Relaxed structures: Zn3AsBr2I

In Zn3AsBr2I, one I atom in 4 was replaced by Se or Te. All runs used one cell of 28 atoms, in which the atoms and the lattice relaxed.

Zn3AsBr2I (Pm), relaxed in vdW-DF3-opt2 (Quantum ESPRESSO):
{"group": "Pm", "cell": {"a": 6.66, "b": 4.156, "c": 7.236, "beta": 90.24}, "sites": [["As", "1a", 0.1308, 0, 0.7014], ["Br", "1a", 0.6336, 0, 0.0507], ["Br", "1b", 0.6342, 0.5, 0.5659], ["I", "1b", 0.142, 0.5, 0.21], ["Zn", "1a", 0.4852, 0, 0.7402], ["Zn", "1a", 0.9987, 0, 0.0047], ["Zn", "1b", 0.025, 0.5, 0.5764]]}

Zn3AsBr2I (Pm), relaxed in r2SCAN+SOC (our DFT code):
{"group": "Pm", "cell": {"a": 6.703, "b": 4.157, "c": 7.344, "beta": 90.27}, "sites": [["As", "1a", 0.865, 0, 0.7032], ["Br", "1a", 0.3644, 0, 0.0386], ["Br", "1b", 0.3606, 0.5, 0.5748], ["I", "1b", 0.8746, 0.5, 0.2108], ["Zn", "1a", 0.0011, 0, 0.0009], ["Zn", "1a", 0.5142, 0, 0.738], ["Zn", "1b", 0.9707, 0.5, 0.5829]]}

Zn3AsBr2I (Pm), relaxed in HSE06 (our DFT code):
{"group": "Pm", "cell": {"a": 6.769, "b": 4.193, "c": 7.43, "beta": 90.39}, "sites": [["As", "1a", 0.8634, 0, 0.7035], ["Br", "1a", 0.3632, 0, 0.0353], ["Br", "1b", 0.3587, 0.5, 0.5788], ["I", "1b", 0.8813, 0.5, 0.2102], ["Zn", "1a", 0.0015, 0, 0.9998], ["Zn", "1a", 0.5133, 0, 0.738], ["Zn", "1b", 0.9691, 0.5, 0.5835]]}

Zn3AsBr2I (Pm), relaxed in PBEsol+D3 (SIESTA):
{"group": "Pm", "cell": {"a": 6.515, "b": 4.115, "c": 7.133, "beta": 90.35}, "sites": [["As", "1a", 0.1303, 0, 0.6987], ["Br", "1a", 0.6293, 0, 0.0605], ["Br", "1b", 0.6294, 0.5, 0.5621], ["I", "1b", 0.1505, 0.5, 0.2082], ["Zn", "1a", 0.4906, 0, 0.7427], ["Zn", "1a", 0.9972, 0, 0.0041], ["Zn", "1b", 0.0223, 0.5, 0.5729]]}

Se substituting for I in Zn3AsBr2I (Pm), 1 in 4, relaxed in r2SCAN (our DFT code):
28
Lattice="-6.7311 0 7.3076 6.7292 0 7.3264 6.7302 8.0033 0.0094" pbc="T T T"
Zn 3.454 4.005 1.914
As 5.818 7.935 2.157
Zn -0.152 2 3.101
Br 2.441 1.988 3.183
Br 2.431 6.002 3.21
Zn 6.476 6.002 3.492
I -0.868 2.002 5.732
I 5.862 2 5.742
Se 5.813 6.002 5.773
Br 2.446 0.004 7.043
Br 2.456 4.015 7.034
Br 2.456 7.99 7.034
Br 9.176 3.998 7.053
Zn 6.699 4.248 7.122
Zn 6.699 7.757 7.122
Zn 0.046 4.003 7.302
Zn 0.046 8.002 7.302
Zn 10.183 8 9.24
As -0.892 0.002 9.336
Zn 3.468 4.038 9.251
As 5.838 4 9.345
Zn 3.468 7.967 9.251
As -0.913 4.07 9.465
Zn -0.153 2.001 10.418
Zn 6.58 6.002 10.426
Br 2.441 2.013 10.5
Br 2.439 6.002 10.512
I 5.835 6.002 13.051

Se substituting for I in Zn3AsBr2I (Pm), 1 in 4, relaxed in PBEsol (our DFT code):
28
Lattice="-6.6657 0 7.2525 6.6778 0 7.284 6.6717 7.9273 0.0158" pbc="T T T"
Zn 3.412 3.97 1.903
As 5.77 7.85 2.149
Zn -0.143 1.977 3.097
Br 2.423 1.971 3.172
Br 2.412 5.945 3.201
Zn 6.452 5.945 3.487
I -0.865 1.98 5.698
I 5.807 1.984 5.713
Se 5.733 5.945 5.743
Br 2.444 0.004 6.981
Br 2.455 3.982 6.971
Br 9.115 3.959 6.996
Br 2.455 7.909 6.971
Zn 6.66 4.206 7.075
Zn 6.66 7.685 7.075
Zn 0.06 3.965 7.244
Zn 0.06 7.926 7.244
Zn 3.433 3.994 9.187
Zn 3.433 7.897 9.187
Zn 10.09 7.921 9.187
As -0.875 0.004 9.273
As 5.797 3.959 9.289
As -0.895 4.041 9.401
Zn -0.137 1.987 10.365
Br 2.429 1.993 10.44
Zn 6.534 5.945 10.383
Br 2.422 5.945 10.456
I 5.778 5.945 12.972

Se substituting for I in Zn3AsBr2I (Pm), 1 in 4, relaxed in vdW-DF3-opt2 (Quantum ESPRESSO):
28
Lattice="-6.7106 0 7.2605 6.6607 0 7.235 6.6856 7.9805 -0.0128" pbc="T T T"
Zn 3.426 3.995 1.876
As 5.799 7.904 2.117
Zn -0.141 1.989 3.105
Br 2.445 1.984 3.212
Br 2.438 5.985 3.242
Zn 6.459 5.985 3.467
I -0.978 1.995 5.687
I 5.708 1.995 5.674
Se 5.64 5.985 5.699
Br 2.419 0.01 6.901
Br 2.44 4.01 6.888
Br 9.105 3.98 6.889
Br 2.44 7.961 6.888
Zn 6.628 4.241 7.006
Zn 6.628 7.73 7.006
Zn -6.656 0 7.215
Zn 0.029 3.99 7.202
Zn 3.419 4.02 9.143
Zn 3.419 7.951 9.143
Zn 10.086 7.976 9.111
As 5.797 3.987 9.241
As -0.889 0.003 9.254
As -0.912 4.067 9.377
Zn -0.166 2.001 10.353
Zn 6.521 5.985 10.35
Br 2.42 2.006 10.46
Br 2.408 5.985 10.466
I 5.652 5.985 12.913

Se substituting for I in Zn3AsBr2I (Pm), 1 in 4, relaxed in r2SCAN+SOC (our DFT code):
28
Lattice="-6.7306 0 7.3032 6.731 0 7.3242 6.7308 8.0102 0.0105" pbc="T T T"
Zn 3.455 4.007 1.914
As 5.819 7.942 2.159
Zn -0.153 2.002 3.096
Br 2.442 1.99 3.182
Br 2.432 6.008 3.209
Zn 6.475 6.008 3.489
I -0.868 2.004 5.731
I 5.863 2.001 5.741
Se 5.814 6.008 5.772
Br 2.448 0.003 7.039
Br 2.458 4.02 7.031
Br 9.179 4.002 7.05
Br 2.458 7.996 7.031
Zn 6.701 4.253 7.121
Zn 6.701 7.763 7.121
Zn 0.049 4.007 7.3
Zn 0.049 8.009 7.3
Zn 3.47 4.042 9.247
Zn 3.47 7.973 9.247
Zn 10.186 8.008 9.238
As -0.89 0.002 9.333
As 5.84 4.004 9.343
As -0.912 4.073 9.462
Zn -0.153 2.003 10.41
Zn 6.583 6.008 10.42
Br 2.442 2.016 10.495
Br 2.44 6.008 10.508
I 5.837 6.008 13.047

Se substituting for I in Zn3AsBr2I (Pm), 1 in 4, relaxed in HSE06 (our DFT code):
28
Lattice="-6.7964 0 7.3877 6.812 0 7.4228 6.8042 8.0619 0.0176" pbc="T T T"
Zn 3.485 4.035 1.941
As 5.871 7.989 2.184
Zn -0.157 2.013 3.136
Br 2.461 2.002 3.198
Br 2.448 6.046 3.222
Zn 6.544 6.046 3.552
I -0.827 2.023 5.8
I 5.977 2.008 5.818
Se 5.92 6.046 5.858
Br 2.481 4.046 7.148
Br 2.481 8.047 7.148
Br 2.476 0.004 7.155
Br 9.28 4.027 7.172
Zn 6.788 4.274 7.22
Zn 6.788 7.818 7.22
Zn 0.059 4.035 7.398
Zn 0.059 8.058 7.398
As -0.902 0.004 9.44
Zn 3.51 4.067 9.366
Zn 3.51 8.025 9.366
Zn 10.297 8.057 9.363
As 5.902 4.027 9.458
As -0.925 4.104 9.572
Zn -0.149 2.018 10.542
Br 2.469 2.028 10.603
Br 2.477 6.046 10.617
Zn 6.652 6.046 10.556
I 5.955 6.046 13.217

Se substituting for I in Zn3AsBr2I (Pm), 1 in 4, relaxed in PBEsol+D3 (SIESTA):
28
Lattice="-6.584 0 7.1991 6.5008 0 7.1428 6.5424 7.8369 -0.0282" pbc="T T T"
Zn 3.309 3.93 1.845
As 5.674 7.734 2.077
Zn -0.12 1.932 3.091
Br 2.422 1.945 3.219
Br 2.411 5.878 3.266
Zn 6.35 5.878 3.473
I -1.026 1.958 5.627
I 5.516 1.96 5.599
Se 5.388 5.878 5.641
Br 2.405 3.949 6.748
Br 8.915 3.907 6.739
Br 2.405 7.807 6.748
Br 2.372 0.012 6.767
Zn 6.472 4.158 6.91
Zn 6.472 7.597 6.91
Zn 0.025 3.93 7.121
Zn 0.025 7.825 7.121
Zn 3.3 3.947 9.018
Zn 3.3 7.808 9.018
Zn 9.81 7.825 8.988
As 5.667 3.903 9.131
As -0.876 0.016 9.159
As -0.91 4.021 9.276
Zn 6.383 5.878 10.237
Zn -0.161 1.987 10.262
Br 2.38 1.973 10.389
Br 2.356 5.878 10.398
I 5.43 5.878 12.748

Te substituting for I in Zn3AsBr2I (Pm), 1 in 4, relaxed in r2SCAN (our DFT code):
28
Lattice="-6.7378 0 7.3891 6.7375 0 7.4101 6.7376 8.0634 0.0105" pbc="T T T"
Zn 3.462 4.034 1.941
As 5.83 8.014 2.151
Zn -0.148 1.994 3.148
Br 2.448 2.008 3.21
Br 2.422 6.048 3.194
Zn 6.523 6.048 3.412
I -0.849 2.03 5.793
I 5.888 2.002 5.804
Te 5.676 6.048 5.826
Br -4.285 0.008 7.135
Br 2.458 0.02 7.149
Br 2.453 4.023 7.145
Br 9.196 4.012 7.159
Zn 6.726 4.205 7.274
Zn 6.726 7.89 7.274
Zn -6.703 0.002 7.36
Zn 0.035 4.029 7.371
Zn 3.478 4.048 9.353
Zn 3.478 8.047 9.353
Zn 10.199 8.061 9.351
As -0.89 0.026 9.484
As 5.847 4.006 9.494
As -0.908 4.081 9.54
Zn -0.148 2.038 10.548
Zn 6.56 6.048 10.522
Br 2.448 2.024 10.609
Br 2.453 6.048 10.591
I 5.879 6.048 13.196

Te substituting for I in Zn3AsBr2I (Pm), 1 in 4, relaxed in PBEsol (our DFT code):
28
Lattice="-6.669 0 7.3181 6.6897 0 7.3581 6.6793 7.9892 0.02" pbc="T T T"
Zn 3.42 3.999 1.923
As 5.782 7.934 2.145
Zn -0.141 1.973 3.141
Br 2.43 1.991 3.198
Br 2.405 5.992 3.187
Zn 6.498 5.992 3.409
I -0.849 2.007 5.752
I 5.83 1.987 5.772
Te 5.601 5.992 5.789
Br -4.219 0.004 7.043
Br 2.461 0.02 7.066
Br 2.46 3.991 7.063
Br 9.141 3.975 7.086
Zn 6.691 4.165 7.212
Zn 6.691 7.819 7.212
Zn -6.622 0.005 7.281
Zn 0.058 3.99 7.301
Zn 3.446 4.005 9.275
Zn 3.446 7.979 9.275
Zn 10.109 7.985 9.281
As -0.869 0.026 9.403
As 5.81 3.968 9.423
As -0.887 4.05 9.463
Zn -0.131 2.021 10.479
Br 2.441 2.003 10.536
Br 2.445 5.992 10.521
Zn 6.52 5.992 10.47
I 5.829 5.992 13.103

Te substituting for I in Zn3AsBr2I (Pm), 1 in 4, relaxed in vdW-DF3-opt2 (Quantum ESPRESSO):
28
Lattice="-6.7247 0 7.3369 6.6717 0 7.3098 6.6982 8.0394 -0.0135" pbc="T T T"
Zn 3.437 4.026 1.907
As 5.815 7.977 2.112
Zn -0.139 1.98 3.154
Br 2.454 2.005 3.24
Br 2.417 6.03 3.22
Zn 6.527 6.03 3.393
I -0.969 2.018 5.74
I 5.729 2.002 5.727
Te 5.515 6.03 5.746
Br -4.272 0.012 7.002
Br 2.439 0.025 7
Br 2.426 4.008 6.988
Br 9.137 3.995 6.986
Zn 6.669 4.198 7.145
Zn 6.669 7.861 7.145
Zn 0.005 4.014 7.264
Zn 3.431 4.022 9.229
Zn 3.431 8.037 9.229
Zn 10.109 8.033 9.217
As -0.89 0.033 9.387
As 5.808 3.987 9.374
As -0.91 4.082 9.449
Zn 6.489 6.03 10.43
Zn -0.166 2.04 10.477
Br 2.433 6.03 10.531
Br 2.427 2.015 10.563
I 5.689 6.03 13.041
Zn -0.021 0.006 14.587

Te substituting for I in Zn3AsBr2I (Pm), 1 in 4, relaxed in r2SCAN+SOC (our DFT code):
28
Lattice="-6.7361 0 7.3809 6.74 0 7.4058 6.738 8.0768 0.0125" pbc="T T T"
Zn 3.463 4.04 1.941
As 5.83 8.028 2.154
Zn -0.15 1.998 3.139
Br 2.448 2.011 3.205
Br 2.422 6.058 3.191
Zn 6.523 6.058 3.404
I -0.847 2.032 5.79
I 5.891 2.006 5.802
Te 5.68 6.058 5.824
Br -4.282 0.007 7.126
Br 2.461 0.019 7.142
Br 2.456 4.031 7.138
Br 9.199 4.019 7.154
Zn 6.73 4.211 7.273
Zn 6.73 7.904 7.273
Zn -6.7 0.003 7.354
Zn 0.038 4.036 7.367
Zn 3.482 4.055 9.346
Zn 3.482 8.06 9.346
Zn 10.203 8.076 9.347
As -0.888 0.024 9.479
As 5.85 4.014 9.492
As -0.906 4.088 9.535
Zn -0.148 2.041 10.532
Zn 6.562 6.058 10.514
Br 2.45 2.027 10.599
Br 2.455 6.058 10.582
I 5.883 6.058 13.19

Te substituting for I in Zn3AsBr2I (Pm), 1 in 4, relaxed in HSE06 (our DFT code):
28
Lattice="-6.7974 0 7.4697 6.8165 0 7.5087 6.807 8.1178 0.0195" pbc="T T T"
Zn 3.491 4.061 1.963
As 5.88 8.064 2.176
Zn -0.152 2.006 3.184
Br 2.467 2.022 3.225
Br 2.444 6.088 3.212
Zn 6.583 6.088 3.474
I -0.808 2.047 5.862
I 5.999 2.012 5.882
Te 5.768 6.088 5.911
Br -4.324 0.006 7.241
Br 2.483 0.02 7.26
Br 9.29 4.039 7.28
Br 2.483 4.053 7.26
Zn -6.753 0.002 7.446
Zn 6.807 4.234 7.376
Zn 6.807 7.942 7.376
Zn 0.054 4.057 7.466
Zn 3.519 4.077 9.472
Zn 3.519 8.099 9.472
Zn 10.307 8.116 9.472
As -0.899 0.026 9.592
As 5.908 4.033 9.611
As -0.918 4.113 9.646
Br 2.476 2.037 10.714
Zn -0.143 2.052 10.673
Br 2.485 6.088 10.703
Zn 6.635 6.088 10.662
I 6 6.088 13.367

Te substituting for I in Zn3AsBr2I (Pm), 1 in 4, relaxed in PBEsol+D3 (SIESTA):
28
Lattice="-6.6001 0 7.2677 6.5256 0 7.2207 6.5629 7.9006 -0.0235" pbc="T T T"
Zn 3.324 3.96 1.885
As 5.692 7.817 2.081
Zn -0.111 1.922 3.141
Br 2.433 1.962 3.242
Br 2.379 5.925 3.241
Zn 6.425 5.925 3.389
I -1.013 1.976 5.683
I 5.549 1.975 5.66
Te 5.328 5.925 5.692
Br 2.387 3.934 6.838
Br 8.972 3.923 6.85
Br -4.176 0.017 6.861
Br 2.409 0.028 6.873
Zn 6.537 4.116 7.068
Zn 6.537 7.735 7.068
Zn -0.002 3.956 7.183
Zn -3.239 0.002 9.11
Zn 3.324 3.948 9.086
Zn 9.85 7.891 9.106
As -0.876 0.05 9.297
As 5.687 3.9 9.273
As -0.908 4.034 9.349
Zn 6.357 5.925 10.319
Zn -0.149 2.028 10.386
Br 2.401 5.925 10.436
Br 2.396 1.988 10.487
I 5.478 5.925 12.877
Zn 6.524 7.895 14.404
